Relaxed point defects in Sr7W4O19 (C2/m)

Each is one defect in a periodic cell, named by the atoms that it adds and removes. Nearby atoms may have rearranged, and its site needn't be the most stable one. Unless it was free, the lattice is the bulk crystal's, which may come from another functional.

One interstitial Se atom (O57SeSr21W12, charge -2), relaxed in r2SCAN:
91
Lattice="-1.4906 0 10.3359 6.8632 -8.3958 0.0035 6.8632 8.3958 0.0035" pbc="T T T"
O 6.974 -0.054 0.038
Sr 6.838 2.793 0.033
Sr 6.839 8.357 0.009
O 7.087 5.657 0.116
Sr 2.616 2.449 0.734
O 5.066 4.414 0.785
Sr 2.752 -2.801 0.953
O 9.171 -2.388 0.957
Sr 9.636 0.026 0.964
O 2.483 -0.012 1.141
O 4.89 -1.34 1.228
O 9.27 2.864 1.156
O 5.091 -4.165 1.314
O 5.066 1.393 1.336
O 11.812 1.513 1.293
O 11.973 -1.309 1.377
W 6.098 -0.076 1.821
W 6.163 -5.597 1.868
W 6.106 5.643 2.007
O 7.441 -7.058 2.226
O 7.698 -4.338 2.192
O 7.3 -1.53 2.247
O 7.571 1.229 2.347
O 7.665 6.805 2.292
O 7.256 4.077 2.387
Se 3.986 4.311 2.437
W 8.773 -2.721 2.817
W 1.963 -0.042 2.942
W 8.795 2.786 2.938
O 9.802 -1.276 3.399
O 2.961 -4.169 3.507
Sr 5.214 -2.775 3.474
Sr 12.082 0.056 3.507
O 3.017 1.359 3.556
O 9.962 1.52 3.609
O 5.742 -5.513 3.672
O 3.077 -1.336 3.654
O 5.661 -0.081 3.661
Sr 5.493 2.371 3.71
O 5.84 6.018 3.854
O 9.773 -3.93 4.097
O 7.558 -2.719 4.405
O 0.768 0.037 4.451
O 7.724 2.738 4.577
Sr 8.14 -5.621 4.691
Sr 8.142 -0.02 4.699
Sr 8.128 5.604 4.737
Sr 4.092 -5.586 5.598
Sr 4.094 -0.048 5.66
Sr 4.23 5.638 5.754
O 4.639 -2.814 5.916
O 11.514 0.02 5.944
O 4.682 2.775 5.982
O 6.507 -5.611 6.614
O 6.511 0.051 6.611
O 2.379 1.452 6.711
O 6.558 5.511 6.741
Sr 7.039 -2.841 6.757
O 2.341 -1.47 6.75
O 9.246 -1.355 6.75
Sr 0.161 -0.058 6.829
O 9.203 1.342 6.76
O 9.242 4.219 6.772
O 9.232 -4.221 6.895
Sr 7.05 2.828 6.929
W 3.414 -2.814 7.428
W 10.268 0.017 7.434
W 3.416 2.788 7.462
O 4.64 -6.896 8.137
O 4.748 -4.222 8.129
O 4.659 -1.3 8.12
O 4.756 1.348 8.161
O 4.704 4.225 8.244
O 4.753 6.952 8.156
W 6.12 -5.612 8.425
W 6.159 0.003 8.432
W 6.167 5.585 8.581
O 7.22 -1.436 8.804
O 0.329 1.348 8.901
O 7.267 -4.288 8.985
O 0.462 -1.43 8.959
O 7.291 1.332 9.009
O 7.293 4.193 9.039
O 2.86 -2.834 9.179
O 9.709 -0.042 9.191
O 2.817 2.579 9.18
Sr 9.402 -2.716 9.344
Sr 2.67 -0.075 9.375
Sr 9.527 2.826 9.51
O 5.437 -5.639 10.334
Sr 5.42 -2.81 10.297

One interstitial Se atom (O57SeSr21W12), loosely relaxed in r2SCAN:
91
Lattice="-1.4906 0 10.3359 6.8632 -8.3958 0.0035 6.8632 8.3958 0.0035" pbc="T T T"
Sr 6.922 -2.769 0.005
O 7.015 -0.113 0.043
Sr 2.605 2.377 0.769
Sr 2.748 -2.775 0.896
Sr 9.68 0.159 0.864
O 2.52 -0.081 1.145
O 9.423 2.826 1.128
Se 10.607 -3.434 1.24
O 9.113 -2.211 1.182
O 4.992 1.289 1.226
O 5.128 -4.14 1.323
O 5.013 -1.367 1.304
O 11.832 1.567 1.26
O 12.126 -1.091 1.487
O 5.45 3.884 1.546
W 6.159 -5.581 1.82
W 6.115 0.004 1.882
W 6.128 5.679 1.873
O 7.462 -7.041 2.176
O 7.742 -4.3 2.158
O 7.556 1.34 2.178
O 7.723 4.391 2.218
O 7.639 6.861 2.23
O 7.318 -1.421 2.535
W 1.971 -0.053 2.923
W 8.847 2.873 2.885
W 8.79 -2.826 3.077
Sr 5.219 -2.775 3.469
Sr 12.08 0.126 3.521
O 2.959 1.383 3.49
O 9.886 1.482 3.548
O 5.768 -5.536 3.633
O 3.1 -4.256 3.614
O 3.075 -1.328 3.631
Sr 5.133 2.718 3.579
O 9.839 -1.455 3.685
O 5.62 0.193 3.671
O 5.734 5.627 3.676
O 2.954 4.297 3.984
O 0.747 -0.045 4.415
O 7.601 2.832 4.384
O 7.549 -2.939 4.495
Sr 8.076 0.094 4.635
Sr 8.106 -5.634 4.71
Sr 8.129 5.573 4.653
Sr 4.128 -5.558 5.591
Sr 4.182 5.618 5.636
Sr 4.138 -0.003 5.671
O 4.608 -2.794 5.889
O 11.529 0.121 5.904
O 4.656 2.684 5.973
O 6.514 -5.6 6.611
O 6.524 0.029 6.632
O 9.252 -1.311 6.69
O 2.334 1.427 6.743
O 9.187 1.389 6.703
O 6.602 5.546 6.663
O 9.241 -4.245 6.826
Sr 6.923 -2.803 6.812
O 2.349 -1.44 6.773
Sr 0.17 -0.048 6.833
Sr 7.028 2.811 6.829
O 9.227 4.231 6.777
W 3.402 -2.795 7.408
W 10.272 0.078 7.352
W 3.394 2.749 7.434
O 4.772 6.966 7.991
O 4.639 -6.867 8.119
O 4.736 -4.22 8.108
O 4.726 -1.364 8.108
O 4.737 4.229 8.088
O 4.699 1.287 8.191
W 6.14 -5.583 8.418
W 6.179 -0.01 8.461
W 6.142 5.583 8.459
O 7.253 -4.235 8.937
Sr 9.562 -2.715 8.882
O 7.293 -1.401 8.855
O 0.34 1.383 8.91
O 0.373 -1.457 9.027
O 7.284 1.368 8.966
O 7.235 4.226 9.04
O 9.761 -0.054 9.125
O 2.859 -2.807 9.175
O 2.873 2.746 9.186
Sr 2.747 -0.105 9.417
Sr 9.545 2.899 9.406
O 5.452 -5.596 10.32
Sr 12.193 -0.01 10.276
Sr 5.418 2.764 10.312
O 5.234 5.633 10.292

One interstitial Se atom (O57SeSr21W12, charge +2), loosely relaxed in r2SCAN:
91
Lattice="-1.4906 0 10.3359 6.8632 -8.3958 0.0035 6.8632 8.3958 0.0035" pbc="T T T"
O 6.901 -5.577 0.04
O 6.92 5.664 0.071
Sr 2.71 -2.911 0.847
Sr 2.719 2.939 0.833
Sr 9.678 0.019 0.875
O 2.554 -0.076 0.973
O 9.401 -2.713 1.189
O 9.39 2.704 1.178
O 4.958 -4.238 1.286
O 4.963 4.221 1.267
O 11.983 -1.381 1.447
O 12.001 1.375 1.428
O 4.813 -1.293 1.534
O 4.732 1.277 1.537
W 6.27 0.012 1.829
W 6.103 -5.552 1.899
W 6.075 5.531 1.882
O 7.337 -3.917 2.209
O 7.529 -1.243 2.216
O 7.38 1.412 2.208
O 7.418 4.042 2.174
O 7.798 -6.391 2.368
O 7.791 6.476 2.466
W 3.472 -0.006 2.591
Se 0.921 -0.065 2.754
W 8.82 -2.855 2.939
W 8.817 2.853 2.931
Sr 5.289 -2.879 3.544
Sr 5.277 2.849 3.542
O 2.958 4.162 3.521
O 3.007 -4.219 3.551
O 9.836 -1.474 3.635
O 5.554 0.002 3.645
Sr 11.763 0.008 3.573
O 9.762 1.401 3.564
O 5.655 -5.539 3.696
O 3.275 -1.415 3.709
O 5.654 5.49 3.681
O 3.253 1.368 3.752
O 0.424 -0.016 4.446
O 7.628 -2.701 4.474
O 7.626 2.787 4.465
Sr 8.137 -5.691 4.736
Sr 8.1 -0.04 4.741
Sr 8.141 5.602 4.76
Sr 4.095 -5.603 5.697
Sr 4.088 5.564 5.682
Sr 4.152 -0.035 5.783
O 4.604 -2.84 5.96
O 11.403 0.044 5.966
O 4.608 2.927 5.956
O 6.498 -5.593 6.669
O 6.591 -0.046 6.669
O 6.494 5.532 6.669
O 9.161 -4.254 6.808
O 2.311 -1.473 6.756
O 9.141 1.339 6.824
O 2.359 1.425 6.777
O 9.196 4.205 6.841
Sr 6.993 -2.834 6.856
O 9.187 -1.386 6.868
Sr 0.069 -0.01 6.861
Sr 6.995 2.804 6.861
W 3.37 -2.813 7.437
W 3.376 2.809 7.431
W 10.208 0.005 7.461
O 4.793 1.402 8.045
O 4.665 -1.275 8.091
O 4.737 6.998 8.129
O 4.638 -6.886 8.157
O 4.716 -4.207 8.172
O 4.613 4.326 8.218
W 6.125 -0.002 8.432
W 6.122 -5.59 8.482
W 6.118 5.599 8.475
O 0.385 -1.443 8.947
O 7.252 -4.23 9.012
O 0.336 1.407 8.963
O 7.192 4.198 9.022
O 7.143 -1.375 9.094
O 7.202 1.327 9.094
O 2.869 -2.75 9.214
O 2.888 2.689 9.207
Sr 2.609 0.008 9.316
O 9.724 -0.022 9.259
Sr 9.493 -2.765 9.392
Sr 9.519 2.818 9.426
Sr 12.178 0.012 10.214
Sr 5.315 -2.838 10.299
O 5.148 0.041 10.328
Sr 5.345 2.835 10.28

One interstitial Se atom (O57SeSr21W12, charge +4), loosely relaxed in r2SCAN:
91
Lattice="-1.4906 0 10.3359 6.8632 -8.3958 0.0035 6.8632 8.3958 0.0035" pbc="T T T"
O 6.838 0 0.049
O 6.84 -5.623 0.082
O 6.831 5.622 0.076
Sr 2.671 -2.862 0.821
Sr 9.684 -0.001 0.79
Sr 2.668 2.863 0.818
O 2.7 0.012 1.056
O 9.31 -2.805 1.19
O 9.311 2.811 1.189
O 4.908 -4.158 1.348
O 11.782 1.454 1.343
O 4.894 4.171 1.344
O 11.799 -1.436 1.354
O 4.901 -1.28 1.511
O 4.909 1.289 1.515
W 5.961 -5.521 1.83
W 6.387 -0.002 1.82
W 5.96 5.523 1.831
O 7.442 -7.075 2.2
O 7.488 7.029 2.198
O 7.506 -4.325 2.264
O 7.469 -1.386 2.298
O 7.487 1.367 2.301
O 7.486 4.3 2.253
W 3.682 0.007 2.588
W 8.864 -2.901 2.971
Se 1.173 -0.013 3.023
W 8.862 2.905 2.968
Sr 11.748 0.009 3.503
O 3.068 -4.19 3.59
Sr 5.307 -2.866 3.583
O 9.801 -1.468 3.609
O 3.281 -1.438 3.643
O 3.274 1.453 3.635
O 9.805 1.482 3.618
Sr 5.308 2.873 3.582
O 3.076 4.204 3.602
O 5.677 -5.626 3.658
O 5.541 0.005 3.651
O 5.679 5.627 3.657
O 7.638 -2.89 4.462
O 0.35 -0.029 4.489
O 7.636 2.894 4.462
Sr 8.115 -5.55 4.748
Sr 8.125 0.005 4.752
Sr 8.114 5.552 4.753
Sr 4.116 -5.595 5.69
Sr 4.119 5.6 5.691
Sr 4.154 0.001 5.811
O 11.412 0.007 5.923
O 4.621 -2.835 5.987
O 4.62 2.832 5.986
O 6.577 -0.001 6.634
O 6.528 -5.562 6.675
O 6.53 5.56 6.677
O 9.188 -4.23 6.821
O 2.327 -1.445 6.774
O 9.169 -1.362 6.802
O 2.326 1.447 6.769
O 9.167 1.367 6.807
O 9.188 4.232 6.824
Sr 7.002 -2.823 6.867
Sr 0.033 -0.001 6.933
Sr 7 2.826 6.869
W 3.367 -2.804 7.442
W 10.211 0.002 7.419
W 3.366 2.806 7.439
O 4.701 -6.944 8.109
O 4.724 -1.32 8.131
O 4.724 1.32 8.129
O 4.706 6.949 8.102
O 4.668 -4.273 8.199
O 4.666 4.275 8.195
W 6.154 0.001 8.4
W 6.107 -5.597 8.464
W 6.106 5.598 8.466
O 7.203 -4.227 9.038
O 0.329 -1.432 9.036
O 7.207 -1.36 9.046
O 0.33 1.432 9.031
O 7.206 1.361 9.047
O 7.201 4.228 9.04
O 2.871 -2.738 9.22
O 9.735 -0.004 9.21
O 2.871 2.736 9.218
Sr 2.639 0.001 9.294
Sr 9.468 -2.798 9.351
Sr 9.466 2.799 9.352
Sr 5.365 -2.847 10.287
Sr 12.127 0 10.255
Sr 5.361 2.848 10.288

One interstitial Se atom (O57SeSr21W12, charge -1, atomic moments summing to 0.9 μB), loosely relaxed in r2SCAN:
91
Lattice="-1.4906 0 10.3359 6.8632 -8.3958 0.0035 6.8632 8.3958 0.0035" pbc="T T T"
O 6.973 -0.055 0.041
Sr 6.838 2.796 0.03
O 7.092 5.664 0.114
Sr 2.608 2.449 0.738
O 5.074 4.424 0.785
Sr 2.75 -2.8 0.943
O 9.164 -2.388 0.962
Sr 9.629 0.026 0.955
O 2.483 -0.013 1.145
O 4.89 -1.333 1.236
O 9.272 2.868 1.158
O 5.104 -4.164 1.322
O 5.073 1.393 1.344
O 11.815 1.517 1.305
O 11.977 -1.317 1.382
W 6.09 -0.074 1.818
W 6.156 -5.597 1.865
W 6.112 5.647 2.001
O 7.436 -7.063 2.222
O 7.715 -4.354 2.2
O 7.29 -1.538 2.25
O 7.675 6.794 2.293
O 7.578 1.223 2.351
O 7.241 4.067 2.385
Se 3.992 4.305 2.432
W 8.776 -2.718 2.824
W 1.977 -0.038 2.948
W 8.808 2.784 2.943
O 9.799 -1.283 3.394
O 2.954 -4.168 3.496
Sr 5.219 -2.771 3.484
Sr 12.088 0.053 3.517
O 3.016 1.362 3.547
O 9.961 1.518 3.602
O 5.739 -5.512 3.669
O 3.075 -1.333 3.652
O 5.657 -0.076 3.66
Sr 5.494 2.381 3.717
O 5.841 6.019 3.848
O 9.77 -3.93 4.09
O 7.563 -2.712 4.405
O 0.775 0.037 4.445
O 7.732 2.744 4.573
Sr 8.136 -5.618 4.689
Sr 8.135 -0.022 4.701
Sr 8.121 5.603 4.739
Sr 4.1 -5.588 5.612
Sr 4.103 -0.048 5.674
Sr 4.233 5.63 5.757
O 4.632 -2.814 5.917
O 11.507 0.021 5.944
O 4.674 2.774 5.986
O 6.513 -5.61 6.614
O 6.515 0.057 6.615
O 2.379 1.45 6.718
O 6.562 5.507 6.739
Sr 7.031 -2.841 6.756
O 2.34 -1.473 6.753
O 9.244 -1.357 6.756
Sr 0.154 -0.058 6.825
O 9.201 1.339 6.763
O 9.243 4.217 6.781
O 9.229 -4.222 6.9
Sr 7.042 2.829 6.927
W 3.407 -2.813 7.426
W 10.261 0.015 7.43
W 3.407 2.789 7.463
O 4.637 -6.891 8.131
O 4.748 -4.224 8.125
O 4.658 -1.302 8.117
O 4.755 6.952 8.149
O 4.751 1.343 8.164
O 4.702 4.228 8.243
W 6.123 -5.611 8.423
W 6.161 0.007 8.434
W 6.171 5.586 8.577
O 7.214 -1.434 8.806
O 0.463 -1.432 8.95
O 0.321 1.351 8.902
O 7.264 -4.292 8.98
O 7.291 1.33 9.009
O 7.29 4.196 9.037
O 2.864 -2.835 9.182
O 9.716 -0.043 9.192
O 2.816 2.582 9.184
Sr 9.406 -2.718 9.337
Sr 2.673 -0.072 9.365
Sr 9.529 2.827 9.494
O 5.433 -5.637 10.334
Sr 5.423 -2.807 10.29
Sr 5.35 8.355 10.338

One interstitial Se atom (O57SeSr21W12, charge +1, atomic moments summing to 0.8 μB), loosely relaxed in r2SCAN:
91
Lattice="-1.4906 0 10.3359 6.8632 -8.3958 0.0035 6.8632 8.3958 0.0035" pbc="T T T"
O 6.971 -0.124 0.061
Sr 9.679 0.204 0.777
Sr 2.697 2.408 0.782
Sr 2.792 -2.801 0.873
Se 10.182 -3.165 1.092
O 2.557 -0.065 1.149
O 9.448 2.819 1.138
O 8.785 -2.028 1.236
O 5.06 -4.228 1.308
O 5.041 1.374 1.258
O 11.889 1.428 1.305
O 11.904 -1.438 1.413
O 5.018 -1.348 1.354
O 5.125 4.181 1.408
W 6.152 -5.624 1.825
W 6.107 0.032 1.931
W 6.273 5.622 1.884
O 7.54 -6.99 2.162
O 7.633 -4.235 2.154
O 7.639 1.279 2.166
O 7.628 4.28 2.161
O 7.601 6.936 2.198
O 7.188 -1.392 2.805
W 2.024 -0.008 2.93
W 8.899 2.786 2.899
W 8.675 -2.817 3.145
Sr 5.21 -2.844 3.478
Sr 12.077 0.004 3.487
O 3.011 1.4 3.509
Sr 5.141 2.84 3.526
O 5.759 -5.583 3.631
O 3.064 -4.252 3.57
O 3.076 -1.336 3.606
O 9.946 1.453 3.577
O 9.78 -1.469 3.709
O 5.601 0.371 3.68
O 5.795 5.609 3.679
O 2.953 4.288 3.894
O 0.768 -0.027 4.388
O 7.627 2.815 4.358
O 7.525 -3.098 4.583
Sr 8.12 -5.646 4.732
Sr 8.064 0.123 4.683
Sr 8.183 5.569 4.705
Sr 4.178 -5.579 5.618
Sr 4.192 5.591 5.613
Sr 4.173 0.017 5.674
O 4.619 -2.797 5.881
O 11.541 0.1 5.871
O 4.66 2.714 5.947
O 6.554 -5.622 6.638
O 6.627 5.536 6.639
O 9.281 -1.329 6.705
O 6.537 0.028 6.664
O 9.214 1.385 6.719
O 9.273 -4.243 6.821
O 2.371 -1.447 6.757
Sr 0.179 -0.031 6.822
O 2.355 1.423 6.762
Sr 7.022 2.795 6.83
O 9.242 4.226 6.767
Sr 6.924 -2.804 6.873
W 10.305 0.066 7.341
W 3.42 -2.802 7.393
W 3.421 2.748 7.43
O 4.828 6.974 7.993
O 4.683 -6.887 8.092
O 4.751 -4.231 8.087
O 4.749 -1.374 8.102
O 4.791 4.225 8.094
O 4.702 1.299 8.193
W 6.163 -5.601 8.44
W 6.214 5.582 8.444
W 6.178 -0.018 8.493
Sr 9.683 -2.729 8.848
O 7.322 -1.372 8.906
O 7.249 -4.236 8.967
O 0.446 -1.448 8.984
O 0.366 1.377 8.956
O 7.263 1.385 8.994
O 7.299 4.221 9.014
O 9.808 -0.049 9.121
O 2.891 -2.804 9.175
O 2.893 2.8 9.188
Sr 2.755 -0.095 9.405
Sr 9.566 2.871 9.367
O 5.41 -5.613 10.309
Sr 5.292 -2.809 10.295
Sr 5.366 2.796 10.316
O 5.373 5.642 10.292
Sr 5.356 8.363 10.263

One interstitial Se atom (O57SeSr21W12, charge +3, atomic moments summing to 0.8 μB), loosely relaxed in r2SCAN:
91
Lattice="-1.4906 0 10.3359 6.8632 -8.3958 0.0035 6.8632 8.3958 0.0035" pbc="T T T"
O 6.702 0.033 0.004
O 6.874 -5.594 0.072
O 6.875 5.662 0.068
Sr 2.682 -2.878 0.83
Sr 9.685 0.013 0.844
Sr 2.71 2.896 0.821
O 2.615 -0.049 1.014
O 9.37 -2.739 1.184
O 9.365 2.716 1.176
O 4.894 -4.227 1.299
O 4.928 4.207 1.282
O 11.932 -1.378 1.433
O 11.954 1.372 1.416
O 4.858 -1.298 1.525
O 4.798 1.281 1.529
W 6.314 0.011 1.813
W 6.023 -5.526 1.858
W 6.024 5.528 1.856
O 7.375 -4.049 2.213
O 7.527 -1.277 2.247
O 7.401 1.412 2.243
O 7.451 4.138 2.183
O 7.742 -6.577 2.374
O 7.702 6.634 2.413
W 3.566 -0.008 2.603
W 8.837 -2.875 2.944
Se 1.032 0.014 2.86
W 8.833 2.867 2.938
O 2.988 4.154 3.524
O 3.03 -4.212 3.555
Sr 5.296 -2.876 3.559
O 9.833 -1.493 3.636
O 5.532 -0.009 3.637
Sr 11.752 0.003 3.568
O 9.771 1.421 3.578
Sr 5.292 2.856 3.55
O 5.658 -5.557 3.674
O 3.277 -1.43 3.693
O 3.278 1.387 3.732
O 5.655 5.511 3.67
O 7.632 -2.773 4.465
O 0.405 0.036 4.465
O 7.633 2.836 4.46
Sr 8.129 -5.631 4.749
Sr 8.105 -0.039 4.738
Sr 8.129 5.586 4.736
Sr 4.097 -5.601 5.691
Sr 4.098 5.562 5.687
Sr 4.15 -0.025 5.796
O 4.609 -2.846 5.973
O 11.41 0.048 5.958
O 4.604 2.91 5.964
O 6.59 -0.045 6.65
O 6.507 -5.594 6.676
O 6.511 5.542 6.669
O 9.163 -4.246 6.824
O 2.311 -1.466 6.757
O 9.186 -1.381 6.841
O 9.147 1.347 6.822
O 2.344 1.434 6.775
O 9.193 4.209 6.843
Sr 6.994 -2.831 6.861
Sr 0.06 -0.006 6.896
Sr 6.992 2.813 6.854
W 3.365 -2.809 7.437
W 10.208 0.003 7.446
W 3.371 2.806 7.434
O 4.68 -1.285 8.101
O 4.776 1.377 8.057
O 4.737 6.992 8.112
O 4.651 -6.903 8.159
O 4.702 -4.232 8.188
O 4.625 4.318 8.21
W 6.137 -0.001 8.412
W 6.11 -5.594 8.475
W 6.111 5.599 8.465
O 7.231 -4.235 9.029
O 0.367 -1.442 8.985
O 0.324 1.414 9.002
O 7.189 4.209 9.029
O 7.16 -1.372 9.076
O 7.207 1.337 9.069
O 2.872 -2.748 9.216
O 9.729 -0.031 9.243
O 2.888 2.694 9.213
Sr 2.62 0.003 9.308
Sr 9.477 -2.779 9.369
Sr 9.479 2.818 9.373
Sr 12.159 -0.002 10.225
Sr 5.342 -2.84 10.291
Sr 5.355 2.843 10.28
